Relaxed point defects in Li10ZnGeSi4Te4Se12 (C2)

Each is one defect in a periodic cell, named by the atoms that it adds and removes. Nearby atoms may have rearranged, and its site needn't be the most stable one. Unless it was free, the lattice is the bulk crystal's, which may come from another functional.

Li in place of one Te atom (Ge3Li31Se36Si12Te11Zn3, charge -3), loosely relaxed in r2SCAN+rVV10:
96
Lattice="6.4055 -8.8722 0.0116 6.4055 8.8722 0.0116 -2.8216 0 20.2806" pbc="T T T"
Ge 6.308 -3.159 0.096
Ge 6.408 8.727 0.294
Se 1.91 -1.649 0.541
Se 8.22 1.466 0.649
Se 8.075 -4.776 0.812
Li 9.882 -2.864 1.163
Li 9.098 3.826 1.197
Li 5.941 -6.344 1.31
Li 3.605 0.028 1.326
Te 5.812 4.394 1.96
Te 5.691 -1.457 2.374
Li 1.673 -2.625 2.787
Li 7.912 0.12 2.768
Li 8.611 -5.045 3.141
Se 9.841 -1.406 3.238
Se 3.393 1.615 3.339
Se 3.415 -4.428 3.513
Si 11.579 0.137 3.528
Si 5.23 2.758 3.876
Si 5.146 -3.117 4.072
Se 0.547 -1.136 4.362
Se 7.085 1.719 4.555
Se 6.983 -4.198 4.789
Li 8.825 -2.485 5.191
Li 2.395 0.282 5.192
Li 8.854 3.268 5.473
Te 4.518 4.396 5.771
Te 10.837 1.376 5.864
Te 4.411 -1.564 5.979
Li 6.537 6.294 6.299
Li 6.501 0.2 6.403
Li 6.401 -5.781 6.54
Se 1.971 1.71 7.223
Se 8.339 -1.234 7.278
Se 8.235 4.758 7.392
Si 3.807 2.878 7.735
Si 10.174 -0.049 7.806
Si 3.708 -3.02 7.927
Se 5.579 1.547 8.309
Se 5.559 7.456 8.3
Se 5.482 -4.391 8.401
Li 7.578 -3.026 8.82
Li 1.185 -0.022 8.878
Li 7.606 2.923 8.962
Se 3.178 4.364 9.367
Se 9.524 1.37 9.517
Se 3.121 -1.52 9.567
Zn 5.008 -0.047 10.146
Zn 5.012 5.861 10.101
Zn 4.941 -6.01 10.189
Se 6.843 -1.584 10.774
Se 0.408 1.375 10.844
Se 6.81 4.338 10.916
Li 2.393 2.907 11.293
Li 2.375 -3.019 11.444
Li 8.772 -0.067 11.429
Se 4.409 -4.416 11.997
Se 4.412 1.527 11.977
Se 4.431 7.418 11.952
Si 6.218 -3.067 12.422
Si -0.194 -0.118 12.485
Si 6.194 2.842 12.545
Se 1.643 4.619 12.942
Se 1.641 -1.267 13.055
Se 8.014 1.661 13.092
Li 3.469 6.064 13.805
Li 3.491 -5.772 13.883
Li 3.508 0.173 13.875
Te 5.536 -1.626 14.39
Te -0.886 1.322 14.461
Te 5.496 4.341 14.497
Li 1.231 -2.738 15.044
Li 1.168 3.248 15.005
Li 7.582 0.203 15.114
Se 2.986 1.668 15.747
Se 3.026 -4.316 15.778
Se 9.429 -1.409 15.756
Si 4.871 -3.156 16.351
Si -1.537 -0.3 16.395
Si 4.839 2.729 16.426
Se 6.657 -4.378 16.937
Se 0.265 -1.515 16.948
Se 6.676 1.595 16.964
Li 2.13 0.122 17.552
Li 2.056 6.122 17.636
Li 2.204 -5.784 17.659
Te 4.324 -1.466 18.012
Te 4.273 -7.58 18.21
Te 4.184 4.342 18.316
Li 0.1 -3.038 19.014
Li 6.383 0.111 19.009
Li -0.182 3.113 19.014
Se 8.173 -1.483 19.709
Se 1.619 1.434 19.652
Se 1.718 -4.876 19.901
Ge 3.501 2.622 20.277

Li in place of one Te atom (Ge3Li31Se36Si12Te11Zn3, charge +2, atomic moments summing to 0.6 μB), loosely relaxed in r2SCAN+rVV10:
96
Lattice="6.4055 -8.8722 0.0116 6.4055 8.8722 0.0116 -2.8216 0 20.2806" pbc="T T T"
Se 2.078 -1.787 0.641
Se 8.227 -4.518 0.739
Se 8.465 1.761 0.66
Li 9.042 4.334 0.82
Li 10.151 -2.928 1.196
Li 3.616 0.125 1.221
Li 5.836 -5.354 1.89
Te 5.809 -1.49 1.978
Te 5.783 4.323 2.022
Li 7.939 0.282 2.593
Li 7.867 5.977 2.821
Li 2.522 3.948 3.097
Se 3.494 -4.499 3.21
Se 3.321 1.555 3.278
Se 9.678 -1.498 3.367
Si 5.141 -3.117 3.87
Si 5.178 2.641 3.891
Se 6.889 -4.418 4.431
Se 0.572 -1.171 4.401
Si 11.307 -0.556 4.444
Se 7.004 1.534 4.51
Li 8.765 3.215 5.158
Li 2.47 0.36 5.279
Li 8.651 -2.797 5.396
Te 4.462 -1.592 5.79
Te 4.495 4.286 5.771
Te 10.79 1.33 5.954
Li 6.515 6.142 6.445
Li 6.494 -5.741 6.481
Li 6.494 0.18 6.498
Se 1.927 1.696 7.247
Se 8.331 4.617 7.168
Se 8.282 -1.311 7.347
Si 3.745 -3.104 7.78
Si 3.763 2.833 7.823
Si 10.09 -0.165 7.978
Se 5.507 -4.434 8.325
Se 5.541 1.517 8.335
Se 5.516 7.412 8.346
Li 1.143 -0.032 8.907
Li 7.548 2.95 8.92
Li 7.512 -3.033 9.026
Se 3.122 -1.577 9.348
Se 3.144 4.354 9.396
Se 9.482 1.381 9.521
Zn 4.934 -5.995 10.214
Zn 4.94 -0.081 10.176
Zn 4.971 5.807 10.209
Se 0.376 1.395 10.825
Se 6.753 -1.568 10.922
Se 6.801 4.327 10.899
Li 2.358 -2.992 11.325
Li 2.348 2.922 11.359
Li 8.732 -0.072 11.471
Se 4.35 -4.391 12.005
Se 4.368 1.517 11.979
Se 4.39 7.422 11.983
Si -0.215 -0.122 12.442
Si 6.151 -3.089 12.528
Si 6.168 2.818 12.512
Se 1.642 -1.25 12.957
Se 1.591 4.636 13.029
Se 8.005 1.684 13.083
Li 3.415 -5.705 13.911
Li 3.44 0.203 13.872
Li 3.41 6.111 13.874
Te -0.906 1.375 14.397
Te 5.465 -1.599 14.517
Te 5.47 4.348 14.463
Li 1.224 -2.752 14.908
Li 1.173 3.219 15.044
Li 7.596 0.213 15.062
Se 2.992 1.645 15.817
Se 2.976 -4.291 15.902
Se 9.434 -1.349 15.874
Si -1.478 -0.228 16.284
Si 4.851 -3.202 16.42
Si 4.852 2.741 16.364
Se 0.319 -1.459 16.828
Se 6.646 -4.384 17.013
Se 6.645 1.549 16.956
Li 2.229 -5.919 17.631
Li 2.11 0.145 17.577
Li 8.333 -2.661 17.772
Te 4.417 -7.593 18.282
Te 4.303 -1.503 18.327
Te 4.243 4.402 18.293
Li 0.26 -2.921 18.836
Li -0.019 3.109 19.048
Li 6.406 0.309 19.054
Ge 3.998 7.758 19.365
Se 1.77 1.471 19.667
Se 1.951 -4.643 19.804
Se 8.155 -1.241 19.949
Ge 3.636 2.698 20.244
Ge 3.666 -3.127 20.267

Li in place of one Te atom (Ge3Li31Se36Si12Te11Zn3, charge -2, atomic moments summing to 0.6 μB), relaxed in r2SCAN+rVV10:
96
Lattice="6.4055 -8.8722 0.0116 6.4055 8.8722 0.0116 -2.8216 0 20.2806" pbc="T T T"
Ge 6.362 -3.234 0.115
Ge 6.413 8.755 0.283
Se 1.896 -1.643 0.553
Se 8.276 1.534 0.651
Se 8.11 -4.751 0.786
Li 9.954 -2.837 1.19
Li 9.095 3.905 1.163
Li 5.913 -6.394 1.338
Li 3.588 0.033 1.298
Te 5.816 4.395 1.973
Te 5.719 -1.518 2.209
Li 7.945 0.115 2.714
Li 1.64 -2.629 2.796
Li 8.654 -5.041 3.152
Se 9.82 -1.434 3.267
Se 3.397 1.592 3.309
Se 3.418 -4.428 3.468
Si 11.554 0.122 3.544
Si 5.229 2.738 3.872
Si 5.146 -3.124 4.027
Se 0.53 -1.137 4.366
Se 7.072 1.665 4.518
Se 6.979 -4.201 4.736
Li 8.827 -2.5 5.236
Li 2.366 0.296 5.179
Li 8.847 3.232 5.429
Te 4.524 4.372 5.765
Te 4.43 -1.532 5.909
Te 10.828 1.363 5.861
Li 6.528 6.292 6.302
Li 6.524 0.211 6.431
Li 6.397 -5.78 6.517
Se 1.967 1.714 7.21
Se 8.329 -1.241 7.319
Se 8.262 4.753 7.334
Si 3.802 2.871 7.744
Si 10.172 -0.055 7.82
Si 3.732 -3.022 7.863
Se 5.584 1.552 8.314
Se 5.56 7.454 8.303
Se 5.504 -4.373 8.379
Li 7.576 -3.007 8.893
Li 1.18 -0.011 8.866
Li 7.61 2.949 8.95
Se 3.177 4.363 9.37
Se 3.141 -1.515 9.49
Se 9.523 1.386 9.512
Zn 5.004 -0.045 10.149
Zn 5.009 5.859 10.104
Zn 4.934 -5.987 10.179
Se 0.403 1.395 10.83
Se 6.823 -1.574 10.857
Se 6.81 4.341 10.921
Li 2.383 2.928 11.308
Li 2.379 -2.996 11.388
Li 8.78 -0.051 11.435
Se 4.392 -4.397 12.008
Se 4.402 1.532 11.977
Se 4.428 7.421 11.951
Si 6.197 -3.072 12.484
Si -0.197 -0.111 12.46
Si 6.193 2.837 12.54
Se 1.639 -1.265 13.021
Se 1.617 4.615 13.002
Se 8.011 1.662 13.106
Li 3.474 6.063 13.804
Li 3.482 -5.762 13.893
Li 3.481 0.184 13.859
Te -0.887 1.324 14.447
Te 5.504 -1.604 14.455
Te 5.488 4.314 14.513
Li 1.215 -2.739 15.003
Li 1.17 3.208 15.046
Li 7.597 0.211 15.123
Se 3.008 -4.309 15.809
Se 9.432 -1.406 15.754
Se 2.991 1.612 15.796
Si 4.855 -3.175 16.393
Si -1.535 -0.292 16.368
Si 4.837 2.703 16.439
Se 0.269 -1.509 16.914
Se 6.665 -4.358 16.966
Se 6.648 1.535 17.007
Li 2.203 -5.837 17.64
Li 2.099 0.105 17.606
Li 2.077 6.147 17.646
Te 4.298 -7.579 18.201
Te 4.255 -1.571 18.215
Te 4.194 4.346 18.31
Li 0.058 -2.961 18.981
Li -0.154 3.083 18.978
Li 6.356 0.094 19.064
Se 8.178 -1.46 19.716
Se 1.646 1.448 19.677
Se 1.76 -4.778 19.869
Ge 3.526 2.654 20.282

Li in place of one Si atom (Ge3Li31Se36Si11Te12Zn3, charge -3), loosely relaxed in r2SCAN+rVV10:
96
Lattice="6.4055 -8.8722 0.0116 6.4055 8.8722 0.0116 -2.8216 0 20.2806" pbc="T T T"
Ge 6.379 2.749 0.013
Ge 6.368 8.657 0.084
Se 8.285 -4.386 0.552
Se 8.264 1.538 0.621
Se 1.837 -1.439 0.691
Li 3.709 0.144 1.249
Li 10.031 -2.762 1.327
Li 10.045 3.185 1.274
Te 5.704 -7.419 2.009
Te 5.754 -1.571 1.973
Te 5.749 4.421 1.959
Li 7.875 -5.71 2.622
Li 7.837 0.179 2.687
Li 7.91 6.079 2.805
Se 3.321 1.59 3.205
Se 3.351 -4.405 3.33
Se 9.71 -1.377 3.36
Si 5.112 2.759 3.857
Si 5.118 -3.159 3.965
Si 11.498 -0.167 3.981
Se 6.978 -4.329 4.434
Se 6.979 1.7 4.438
Se 0.538 -1.274 4.509
Li 2.561 0.173 5.154
Li 8.692 -2.693 5.274
Li 8.66 3.408 5.408
Te 4.538 -1.599 5.736
Te 4.417 4.353 5.718
Te 10.864 1.464 5.849
Li 6.489 0.182 6.36
Li 6.472 6.07 6.436
Li 6.656 -5.738 6.491
Se 2.09 1.614 7.147
Se 8.366 -1.239 7.281
Se 8.106 4.665 7.343
Si 3.874 2.811 7.726
Si 10.196 -0.074 7.836
Li 3.791 -3.213 8.006
Se 5.645 1.522 8.309
Se 5.636 7.541 8.284
Se 5.825 -4.554 8.374
Li 7.636 2.931 8.849
Li 7.598 -3.023 8.96
Li 1.253 0.106 8.996
Se 3.302 4.385 9.307
Se 3.057 -1.382 9.521
Se 9.606 1.406 9.473
Zn 5.167 5.83 10.011
Zn 5.121 -5.981 10.053
Zn 4.831 -0.036 10.108
Se 6.805 -1.482 10.898
Se 6.946 4.366 10.913
Se 0.434 1.385 11.057
Li 2.418 3.019 11.247
Li 2.473 -2.809 11.361
Li 8.83 -0.016 11.399
Se 4.429 -4.359 11.942
Se 4.462 7.387 11.942
Se 4.444 1.649 11.971
Si 6.202 -3.044 12.425
Si 6.241 2.911 12.505
Si -0.183 -0.185 12.558
Se 1.633 4.675 13.007
Se 8.036 1.705 13.119
Se 1.587 -1.343 13.266
Li 3.455 0.234 13.749
Li 3.486 -5.672 13.787
Li 3.46 6.138 13.825
Te 5.488 -1.566 14.457
Te -0.956 1.352 14.515
Te 5.503 4.389 14.535
Li 1.15 3.206 14.961
Li 7.553 0.249 15.07
Li 1.148 -2.744 15.236
Se 3.038 -4.319 15.801
Se 9.391 -1.337 15.837
Se 2.998 1.646 15.755
Si 4.864 -3.155 16.361
Si -1.594 -0.201 16.438
Si 4.829 2.766 16.383
Se 6.671 -4.352 16.922
Se 6.623 1.567 16.981
Se 0.2 -1.371 17.084
Li 2.093 -5.744 17.607
Li 2.12 0.194 17.568
Li 2.086 6.095 17.639
Te 4.236 -1.525 18.253
Te 4.21 4.387 18.302
Te 4.189 -7.453 18.35
Li -0.088 3.135 18.948
Li 6.299 0.189 19.021
Li -0.133 -2.784 19.09
Se 1.701 -4.382 19.625
Se 1.7 1.519 19.622
Se 8.084 -1.431 19.698
Ge 3.575 -3.146 20.269

Li in place of one Si atom (Ge3Li31Se36Si11Te12Zn3, charge -2, atomic moments summing to 0.6 μB), loosely relaxed in r2SCAN+rVV10:
96
Lattice="6.4055 -8.8722 0.0116 6.4055 8.8722 0.0116 -2.8216 0 20.2806" pbc="T T T"
Ge 6.459 2.74 0.014
Ge 6.429 8.644 0.109
Se 8.306 -4.39 0.56
Se 8.346 1.514 0.584
Se 1.935 -1.398 0.708
Li 3.753 0.229 1.337
Li 10.121 3.144 1.281
Li 10.127 -2.84 1.368
Te 5.808 -1.549 1.971
Te 5.93 4.439 1.982
Te 5.782 -7.443 2.058
Li 7.966 0.109 2.614
Li 7.878 -5.623 2.663
Li 1.657 -2.749 2.822
Se 3.418 1.793 3.24
Se 3.476 -4.416 3.329
Se 9.809 -1.427 3.387
Si 5.308 2.795 3.88
Si 5.207 -3.131 3.966
Si 11.587 -0.214 4.008
Se 7.079 1.561 4.412
Se 7.089 -4.235 4.514
Se 0.605 -1.328 4.59
Li 2.606 0.258 4.988
Li 8.78 3.251 5.279
Li 8.959 -2.727 5.352
Te 4.467 -1.604 5.75
Te 10.937 1.433 5.859
Te 4.874 4.382 5.876
Li 6.457 0.146 6.371
Li 6.669 -5.729 6.47
Li 1.48 -1.8 7.037
Se 2.14 1.65 7.045
Se 7.779 4.582 7.077
Se 8.354 -1.253 7.26
Si 3.92 2.808 7.726
Si 10.171 -0.074 7.821
Li 3.771 -3.259 7.956
Se 5.705 -4.638 8.346
Se 5.581 7.523 8.292
Se 5.616 1.441 8.359
Li 7.491 -3.068 8.889
Li 7.542 2.946 8.877
Li 1.09 0.286 9.029
Se 3.23 4.358 9.279
Se 2.815 -1.432 9.354
Se 9.521 1.41 9.439
Zn 4.672 -0.137 10.036
Zn 5.042 5.86 10.044
Zn 4.996 -5.979 10.106
Se 6.632 -1.531 10.82
Se 6.814 4.358 10.911
Se 0.325 1.433 11.103
Li 2.344 3.023 11.25
Li 2.322 -2.808 11.315
Li 8.672 -0.054 11.316
Se 4.28 -4.35 11.933
Se 4.316 1.574 11.928
Se 4.342 7.404 11.938
Si 6.073 -3.052 12.412
Si 6.125 2.837 12.467
Si -0.292 -0.179 12.57
Se 7.93 -4.18 12.977
Se 7.937 1.653 13.055
Se 1.504 -1.339 13.208
Li 3.373 -5.707 13.783
Li 3.355 0.23 13.79
Li 3.364 6.128 13.832
Te 5.405 -1.575 14.442
Te -1.036 1.348 14.526
Te 5.414 4.34 14.471
Li 1.101 3.199 14.936
Li 7.506 0.209 15.042
Li 1.089 -2.782 15.167
Se 2.983 -4.334 15.807
Se 2.936 1.64 15.794
Se 9.339 -1.361 15.862
Si 4.813 -3.174 16.358
Si 4.793 2.744 16.376
Si -1.637 -0.23 16.45
Se 6.634 -4.357 16.902
Se 6.601 1.555 16.942
Se 0.176 -1.4 17.04
Li 2.071 -5.764 17.628
Li 2.077 0.174 17.62
Li 2.061 6.067 17.677
Te 4.231 -1.528 18.258
Te 4.231 4.384 18.297
Te 4.195 -7.458 18.363
Li -0.064 3.132 18.944
Li 6.355 0.143 18.983
Li -0.104 -2.772 19.088
Se 1.721 -4.379 19.647
Se 1.741 1.543 19.677
Se 8.139 -1.455 19.756
Ge 3.601 -3.153 20.269

Li in place of one Ge atom (Ge2Li31Se36Si12Te12Zn3, charge -3), loosely relaxed in r2SCAN+rVV10:
96
Lattice="6.4055 -8.8722 0.0116 6.4055 8.8722 0.0116 -2.8216 0 20.2806" pbc="T T T"
Li 6.407 -3.429 0.012
Se 8.448 -4.498 0.643
Se 1.89 -1.372 0.566
Se 8.253 1.387 0.647
Li 9.959 3.155 1.247
Li 10.093 -2.912 1.267
Li 3.746 0.138 1.383
Te 5.806 -7.346 2.004
Te 5.893 4.347 1.998
Te 5.757 -1.574 2.092
Li 1.641 -2.772 2.608
Li 8.047 -5.617 2.66
Li 7.781 0.101 2.743
Se 9.809 -1.379 3.285
Se 3.385 -4.398 3.429
Se 3.408 1.588 3.412
Si 11.606 -0.181 3.823
Si 5.201 -3.151 3.863
Si 5.231 2.754 3.895
Se 0.631 -1.315 4.445
Se 7.009 -4.297 4.575
Se 7.076 1.685 4.582
Li 8.829 -2.686 5.145
Li 2.459 0.243 5.257
Li 8.86 3.269 5.345
Te 10.956 1.393 5.817
Te 4.547 4.384 5.81
Te 4.51 -1.594 5.872
Li 6.519 0.193 6.439
Li 6.571 6.166 6.419
Li 6.536 -5.701 6.479
Se 8.412 -1.263 7.2
Se 1.992 1.713 7.265
Se 8.358 4.696 7.346
Si 3.803 -3.014 7.84
Si 10.233 -0.091 7.756
Si 3.828 2.894 7.763
Se 5.607 1.568 8.33
Se 5.616 7.471 8.33
Se 5.584 -4.37 8.356
Li 7.62 -2.951 8.872
Li 1.223 0.016 8.948
Li 7.62 2.96 8.972
Se 9.59 1.398 9.393
Se 3.187 4.388 9.391
Se 3.167 -1.528 9.488
Zn 4.994 -5.967 10.151
Zn 4.995 -0.008 10.151
Zn 4.995 5.896 10.152
Se 6.822 -1.528 10.813
Se 0.399 1.4 10.911
Se 6.805 4.387 10.908
Li 2.373 2.961 11.329
Li 2.372 -2.953 11.427
Li 8.767 0.014 11.354
Se 4.405 -4.371 11.949
Se 4.385 1.569 11.973
Se 4.377 7.472 11.975
Si 6.188 -3.015 12.462
Si -0.24 -0.091 12.547
Si 6.164 2.895 12.537
Se 7.998 1.712 13.035
Se 1.632 4.695 12.957
Se 1.582 -1.264 13.098
Li 3.453 -5.701 13.828
Li 3.473 0.194 13.862
Li 3.421 6.165 13.884
Te 5.478 -1.594 14.432
Te -0.966 1.392 14.486
Te 5.444 4.384 14.491
Li 7.532 0.243 15.045
Li 1.13 3.273 14.965
Li 1.165 -2.688 15.153
Se 2.979 -4.301 15.734
Se 2.918 1.688 15.716
Se 9.358 -1.317 15.858
Si 4.785 -3.148 16.443
Si 4.763 2.754 16.407
Si -1.615 -0.185 16.475
Se 6.601 -4.394 16.88
Se 6.587 1.59 16.889
Se 0.182 -1.383 17.012
Li 2.204 0.107 17.557
Li 1.947 -5.617 17.653
Li 1.949 6.096 17.683
Te 4.226 -1.569 18.207
Te 4.188 -7.35 18.294
Te 4.103 4.351 18.303
Li 6.241 0.138 18.916
Li -0.094 -2.915 19.036
Li 0.025 3.163 19.068
Se 1.541 -4.506 19.675
Se 8.098 -1.372 19.732
Se 1.731 1.392 19.655
Ge 3.585 2.609 20.288
Ge 3.583 8.72 20.29

Li in place of one Ge atom (Ge2Li31Se36Si12Te12Zn3, charge -2, atomic moments summing to 0.6 μB), loosely relaxed in r2SCAN+rVV10:
96
Lattice="6.4055 -8.8722 0.0116 6.4055 8.8722 0.0116 -2.8216 0 20.2806" pbc="T T T"
Se 1.881 -1.371 0.579
Se 8.258 1.429 0.615
Se 8.586 -4.42 0.702
Li 10.228 -2.804 1.324
Li 9.95 3.178 1.325
Li 3.798 0.086 1.352
Te 5.781 -7.357 2.001
Te 5.779 -1.698 2.024
Te 5.918 4.358 2.01
Li 1.642 -2.755 2.641
Li 7.991 -5.626 2.687
Li 7.767 0.074 2.668
Se 9.795 -1.354 3.315
Se 3.403 1.572 3.34
Se 3.368 -4.4 3.469
Si 5.195 -3.172 3.901
Si 11.594 -0.166 3.864
Si 5.221 2.734 3.879
Se 0.621 -1.3 4.453
Se 7.05 1.622 4.53
Se 7.013 -4.306 4.593
Li 8.842 -2.695 5.179
Li 2.462 0.26 5.227
Li 8.819 3.214 5.355
Te 10.956 1.408 5.836
Te 4.557 4.36 5.792
Te 4.522 -1.581 5.856
Li 6.567 6.162 6.424
Li 6.554 -5.707 6.508
Li 6.537 0.199 6.456
Se 8.414 -1.263 7.215
Se 2.011 1.695 7.25
Se 8.361 4.691 7.333
Si 3.803 -3.019 7.825
Si 10.234 -0.094 7.774
Si 3.837 2.881 7.762
Se 5.62 1.568 8.335
Se 5.616 7.465 8.332
Se 5.585 -4.361 8.357
Li 7.617 -2.945 8.892
Li 1.22 0.016 8.942
Li 7.622 2.972 8.985
Se 9.588 1.402 9.399
Se 3.187 4.384 9.374
Se 3.172 -1.525 9.461
Zn 4.992 -5.963 10.153
Zn 4.998 -0.015 10.152
Zn 4.994 5.885 10.151
Se 6.821 -1.529 10.836
Se 0.4 1.405 10.904
Se 6.803 4.386 10.922
Li 2.369 2.975 11.318
Li 2.374 -2.944 11.404
Li 8.768 0.017 11.361
Se 4.401 -4.362 11.951
Se 4.372 1.57 11.964
Se 4.374 7.469 11.969
Si 6.185 -3.018 12.475
Si -0.244 -0.092 12.528
Si 6.155 2.885 12.536
Se 1.625 4.69 12.971
Se 1.577 -1.262 13.081
Se 7.982 1.702 13.05
Li 3.435 -5.701 13.812
Li 3.455 0.201 13.842
Li 3.418 6.166 13.873
Te 5.472 -1.574 14.44
Te -0.962 1.405 14.474
Te 5.43 4.371 14.499
Li 1.168 3.227 14.964
Li 1.144 -2.687 15.12
Li 7.531 0.265 15.076
Se 2.972 -4.291 15.723
Se 9.37 -1.301 15.849
Se 2.943 1.63 15.763
Si 4.791 -3.147 16.403
Si -1.601 -0.171 16.442
Si 4.771 2.745 16.412
Se 6.609 -4.388 16.849
Se 6.606 1.612 16.947
Se 0.197 -1.359 16.997
Li 1.981 -5.573 17.647
Li 2.219 0.088 17.63
Li 8.353 -2.756 17.662
Te 4.192 -7.351 18.292
Te 4.231 -1.656 18.264
Te 4.081 4.364 18.287
Li 6.208 0.113 18.92
Li -0.202 -2.849 18.988
Li -0.014 3.214 19.003
Se 1.454 -4.433 19.695
Se 8.104 -1.359 19.713
Se 1.691 1.456 19.672
Li 3.622 -3.62 20.254
Ge 3.574 2.651 20.283
Ge 3.585 8.723 20.286

Zn in place of one Se atom (Ge3Li30Se35Si12Te12Zn4, charge +2), loosely relaxed in r2SCAN+rVV10:
96
Lattice="6.4055 -8.8722 0.0116 6.4055 8.8722 0.0116 -2.8216 0 20.2806" pbc="T T T"
Ge 6.345 8.577 0.14
Se 8.43 1.554 0.463
Se 1.858 -1.43 0.758
Li 3.831 0.061 1.281
Li 9.471 3.72 1.265
Li 10.375 -2.757 1.539
Te 5.883 -1.741 1.826
Te 5.559 -7.407 1.94
Te 5.972 4.325 2.022
Li 7.947 0.066 2.567
Li 7.824 -6.125 2.934
Li 1.683 -2.761 2.904
Se 3.509 1.474 3.295
Se 3.532 -4.442 3.492
Se 9.773 -1.401 3.466
Si 5.345 -3.185 3.883
Si 5.289 2.672 3.919
Si 11.535 -0.136 3.993
Se 7.236 -4.269 4.409
Se 7.145 1.544 4.415
Se 0.635 -1.166 4.477
Li 2.587 0.257 5.294
Li 8.972 -2.732 5.417
Li 8.833 3.175 5.382
Te 4.689 -1.578 5.778
Te 4.688 4.311 5.801
Te 4.579 -7.412 5.891
Li 6.708 -5.649 6.424
Li 6.687 0.23 6.463
Li 6.643 6.228 6.451
Se 2.104 1.716 7.25
Se 2.051 -4.137 7.27
Se 8.485 -1.232 7.337
Si 3.928 -3.034 7.782
Si 3.941 2.855 7.815
Si 10.313 -0.07 7.874
Se 5.713 -4.352 8.312
Se 5.742 1.562 8.347
Se 5.712 7.502 8.367
Li 7.701 -2.933 9.005
Li 1.312 0.059 8.976
Li 7.715 3.029 8.976
Se 3.313 -1.492 9.362
Se 9.675 1.467 9.447
Se 3.296 4.394 9.385
Zn 5.097 -5.919 10.146
Zn 5.135 -0.041 10.155
Zn 5.094 5.894 10.155
Se 0.485 1.465 10.948
Se 6.929 -1.529 10.986
Se 6.91 4.416 10.964
Li 2.487 -2.873 11.332
Li 8.883 0.05 11.389
Li 2.467 3.032 11.382
Se 4.472 -4.315 11.946
Se 4.473 1.58 11.959
Se 4.464 7.478 11.984
Si -0.17 -0.068 12.511
Si 6.267 2.862 12.501
Si 6.26 -3.048 12.556
Se 1.667 -1.216 13.052
Se 8.069 1.703 13.102
Se 1.647 4.637 13.158
Li 3.49 -5.657 13.755
Li 3.53 0.227 13.801
Li 3.496 6.15 13.834
Te -0.951 1.425 14.505
Te 5.526 4.342 14.545
Te 5.493 -1.585 14.558
Li 7.584 0.24 15.027
Li 1.267 -2.544 15.066
Li 1.12 3.248 15.17
Se 3.002 -4.332 15.746
Se 9.331 -1.343 15.821
Se 2.966 1.577 15.799
Si 4.784 -3.177 16.441
Si -1.69 -0.164 16.369
Si 4.739 2.753 16.388
Se 0.131 -1.299 17.023
Se 6.625 1.57 16.998
Li 7.423 4.143 17.101
Se 6.535 -4.39 17.154
Li 1.989 6.089 17.601
Li 2.044 0.205 17.662
Te 4.168 4.419 18.259
Te 3.943 -7.453 18.434
Te 4.026 -1.678 18.358
Li 6.153 -0.171 18.915
Li -0.268 -2.612 19.051
Zn 7.621 2.24 19.169
Li -0.303 3.114 19.151
Se 1.528 -4.302 19.589
Se 8.075 -1.564 19.75
Se 1.656 1.581 19.698
Ge 3.59 2.746 20.219
Ge 3.851 -3.626 20.268

Zn in place of one Se atom (Ge3Li30Se35Si12Te12Zn4, charge -2), relaxed in r2SCAN+rVV10:
96
Lattice="6.4055 -8.8722 0.0116 6.4055 8.8722 0.0116 -2.8216 0 20.2806" pbc="T T T"
Ge 6.879 -3.316 0.071
Zn 6.795 -6.046 0.164
Se 1.772 -1.226 0.524
Se 8.289 1.564 0.654
Li 3.683 0.16 1.244
Li 10.225 -2.473 1.371
Li 10.115 3.148 1.39
Te 5.788 -1.487 1.99
Te 5.727 4.443 1.978
Te 5.583 -7.446 2.553
Li 7.857 6.335 2.581
Li 7.842 -5.864 2.718
Li 7.883 0.181 2.718
Se 3.271 -4.176 3.301
Se 3.387 1.565 3.306
Se 9.641 -1.472 3.567
Si 5.149 -3.077 3.817
Si 5.163 2.782 3.879
Si 11.445 -0.295 4.204
Se 6.983 -4.234 4.431
Se 7.026 1.722 4.52
Se 0.513 -1.438 4.638
Li 2.382 0.197 5.153
Li 8.901 3.274 5.193
Li 8.703 -2.728 5.455
Te 4.528 -1.555 5.818
Te 4.478 4.348 5.83
Te 10.822 1.316 6.072
Li 6.502 -5.726 6.342
Li 6.556 0.226 6.422
Li 6.52 6.014 6.563
Se 1.961 1.673 7.147
Se 8.422 4.595 7.28
Se 8.28 -1.258 7.444
Si 3.835 -3.068 7.764
Si 3.785 2.81 7.758
Si 10.13 -0.127 8.012
Se 5.607 -4.414 8.3
Se 5.579 1.512 8.321
Se 5.532 7.384 8.388
Li 1.21 -0.083 8.762
Li 7.591 -3.042 9.02
Li 7.625 2.895 8.955
Se 3.192 -1.574 9.381
Se 3.16 4.284 9.407
Se 9.534 1.37 9.647
Zn 5.008 -5.981 10.143
Zn 5.003 -0.072 10.157
Zn 4.993 5.762 10.163
Se 0.469 1.371 10.676
Se 6.826 -1.576 10.912
Se 6.831 4.294 10.907
Li 2.402 -3.027 11.288
Li 2.371 2.899 11.381
Li 8.788 -0.079 11.564
Se 4.463 7.389 11.938
Se 4.404 -4.396 11.957
Se 4.419 1.513 11.988
Si -0.129 -0.125 12.317
Si 6.171 -3.06 12.532
Si 6.204 2.824 12.558
Se 1.721 -1.257 12.883
Se 1.556 4.584 13.067
Se 8.024 1.679 13.162
Li 3.452 6.025 13.76
Li 3.538 -5.75 13.875
Li 3.443 0.24 13.901
Te -0.823 1.295 14.274
Te 5.496 -1.532 14.468
Te 5.507 4.372 14.475
Li 1.253 -2.67 14.902
Li 7.591 0.25 15.177
Li 1.053 3.319 15.2
Se 3.039 -4.212 15.713
Se 9.411 -1.418 15.675
Se 2.963 1.768 15.78
Si -1.515 -0.305 16.147
Si 4.803 -3.035 16.442
Si 4.829 2.822 16.442
Se 0.245 -1.51 16.825
Se 6.624 1.634 17.009
Se 6.64 -4.141 17.108
Li 2.154 -5.686 17.54
Li 1.957 0.244 17.525
Te 4.383 -7.378 17.732
Li 2.136 6.295 17.711
Te 4.065 -1.415 18.197
Te 4.281 4.484 18.346
Li 6.173 0.172 18.986
Li -0.122 3.096 18.968
Li 0.106 -2.667 19.119
Se 1.938 -4.47 19.737
Se 8.073 -1.229 19.699
Se 1.711 1.574 19.657
Ge 3.518 -8.611 20.259
Ge 3.603 2.768 20.275
